Relaxed structures from a DFT study of MoO2Br2 adsorbed on Mo(111)

They can include metastable forms and reference structures, such as a clean host or a free molecule. Learned potentials proposed many of the starting structures, and made any amorphous part.

A slab (Br2Mo85O2), relaxed in rev-vdW-DF2 with the first 42 atoms held:
89
Lattice="11.7814 0 0 -5.8907 10.203 0 0 0 25" pbc="T T F"
Mo 9.257 0.486 6
Mo 1.683 1.943 6
Mo 5.891 3.401 6
Mo -1.683 4.859 6
Mo 2.525 6.316 6
Mo 6.732 7.774 6
Mo -0.841 9.231 6
Mo 6.732 0.972 6.909
Mo -0.841 2.429 6.909
Mo 3.366 3.887 6.909
Mo 7.574 5.344 6.909
Mo 0 6.802 6.909
Mo 4.208 8.26 6.909
Mo -3.366 9.717 6.909
Mo 0 0 7.818
Mo 4.208 1.458 7.818
Mo 8.415 2.915 7.818
Mo 0.842 4.373 7.818
Mo 5.049 5.83 7.818
Mo -2.525 7.288 7.818
Mo 1.683 8.745 7.818
Mo 9.257 0.486 8.727
Mo 1.683 1.943 8.727
Mo 5.891 3.401 8.727
Mo -1.683 4.859 8.727
Mo 2.525 6.316 8.727
Mo 6.732 7.774 8.727
Mo -0.841 9.231 8.727
Mo 6.732 0.972 9.636
Mo -0.841 2.429 9.636
Mo 3.366 3.887 9.636
Mo 7.574 5.344 9.636
Mo 0 6.802 9.636
Mo 4.208 8.26 9.636
Mo -3.366 9.717 9.636
Mo 0 0 10.545
Mo 4.208 1.458 10.545
Mo 8.415 2.915 10.545
Mo 0.842 4.373 10.545
Mo 5.049 5.83 10.545
Mo -2.525 7.288 10.545
Mo 1.683 8.745 10.545
Mo 9.263 0.489 11.474
Mo 1.684 1.94 11.452
Mo 5.89 3.397 11.473
Mo -1.688 4.86 11.462
Mo 2.532 6.316 11.463
Mo 6.729 7.775 11.467
Mo -0.85 9.235 11.467
Mo 6.733 0.966 12.385
Mo -0.834 2.439 12.394
Mo 3.35 3.88 12.372
Mo 7.572 5.335 12.381
Mo -0.007 6.806 12.38
Mo 4.208 8.255 12.395
Mo -3.378 9.722 12.379
Mo -0.003 0.012 13.309
Mo 4.179 1.464 13.319
Mo 8.449 2.914 13.31
Mo 0.834 4.379 13.266
Mo 5.035 5.806 13.299
Mo -2.547 7.299 13.302
Mo 1.683 8.743 13.293
Mo 1.681 1.975 14.239
Mo 5.879 3.356 14.223
Mo 2.491 6.295 14.244
Mo 6.714 7.742 14.241
Mo -0.85 9.244 14.23
Mo 9.277 0.486 14.251
Mo -1.642 4.861 14.265
Mo 6.736 0.965 15.012
Mo 7.56 5.324 15.004
Mo -0.031 6.86 15.005
Mo 4.197 8.214 15.015
Mo 3.353 3.91 15.084
Mo -3.378 9.687 15.081
Mo -0.834 2.448 15.154
Mo 1.674 8.759 15.742
Mo 8.371 2.94 15.763
Mo 5.081 5.816 15.773
Mo -2.557 7.242 15.77
Mo 5.844 10.125 15.809
Mo 4.255 1.411 15.871
Mo 0.749 4.541 15.914
Mo 1.672 2.147 16.856
O -0.234 1.53 16.982
Br 4.008 3.385 17.65
O 0.964 3.836 17.623
Br -2.983 10.078 17.73

A slab (Br2Mo85O2), relaxed in rev-vdW-DF2 with the first 42 atoms held:
89
Lattice="11.7814 0 0 -5.8907 10.203 0 0 0 25" pbc="T T F"
Mo 9.257 0.486 6
Mo 1.683 1.943 6
Mo 5.891 3.401 6
Mo -1.683 4.859 6
Mo 2.525 6.316 6
Mo 6.732 7.774 6
Mo -0.841 9.231 6
Mo 6.732 0.972 6.909
Mo -0.841 2.429 6.909
Mo 3.366 3.887 6.909
Mo 7.574 5.344 6.909
Mo 0 6.802 6.909
Mo 4.208 8.26 6.909
Mo -3.366 9.717 6.909
Mo 0 0 7.818
Mo 4.208 1.458 7.818
Mo 8.415 2.915 7.818
Mo 0.842 4.373 7.818
Mo 5.049 5.83 7.818
Mo -2.525 7.288 7.818
Mo 1.683 8.745 7.818
Mo 9.257 0.486 8.727
Mo 1.683 1.943 8.727
Mo 5.891 3.401 8.727
Mo -1.683 4.859 8.727
Mo 2.525 6.316 8.727
Mo 6.732 7.774 8.727
Mo -0.841 9.231 8.727
Mo 6.732 0.972 9.636
Mo -0.841 2.429 9.636
Mo 3.366 3.887 9.636
Mo 7.574 5.344 9.636
Mo 0 6.802 9.636
Mo 4.208 8.26 9.636
Mo -3.366 9.717 9.636
Mo 0 0 10.545
Mo 4.208 1.458 10.545
Mo 8.415 2.915 10.545
Mo 0.842 4.373 10.545
Mo 5.049 5.83 10.545
Mo -2.525 7.288 10.545
Mo 1.683 8.745 10.545
Mo 9.251 0.48 11.447
Mo 1.684 1.94 11.464
Mo 5.888 3.402 11.466
Mo -1.681 4.857 11.467
Mo 2.525 6.326 11.471
Mo 6.726 7.769 11.464
Mo -0.836 9.236 11.467
Mo 6.735 0.981 12.389
Mo -0.85 2.415 12.4
Mo 3.369 3.886 12.382
Mo 7.573 5.343 12.381
Mo 0.003 6.803 12.391
Mo 4.216 8.261 12.393
Mo -3.367 9.714 12.375
Mo 4.225 1.464 13.303
Mo 8.399 2.903 13.277
Mo 0.831 4.357 13.281
Mo 5.042 5.846 13.309
Mo -2.535 7.286 13.29
Mo 1.696 8.771 13.306
Mo 5.88 10.183 13.272
Mo 1.674 1.928 14.245
Mo -1.689 4.848 14.245
Mo 2.517 6.309 14.239
Mo -0.854 9.244 14.231
Mo 9.26 0.488 14.266
Mo 5.914 3.404 14.254
Mo 6.718 7.798 14.264
Mo -0.839 2.419 15.046
Mo 3.361 3.886 15.002
Mo 7.567 5.358 15.011
Mo -0.004 6.801 14.999
Mo -3.358 9.712 15.01
Mo 6.687 1.006 15.161
Mo 4.233 8.22 15.158
Mo 0.839 4.355 15.733
Mo -2.527 7.279 15.735
Mo 4.133 1.492 15.77
Mo 8.452 3.071 15.85
Mo 5.044 5.762 15.774
Mo 1.653 8.723 15.81
Mo 0.147 0.067 15.855
Mo 9.168 0.38 16.884
O 7.155 0.17 16.991
O 3.336 8.565 16.991
Br 11.369 0.176 18.331
Br 8.679 2.538 18.326
